Relaxed crystal structures

ScHfSn (P63/mmc), relaxed in r2SCAN:
{"group": "P6_3/mmc", "cell": {"a": 5.004, "c": 5.985}, "sites": [["Hf", "2a", 0, 0, 0], ["Sn", "2c", "1/3", "2/3", 0.25], ["Sc", "2d", "1/3", "2/3", 0.75]]}
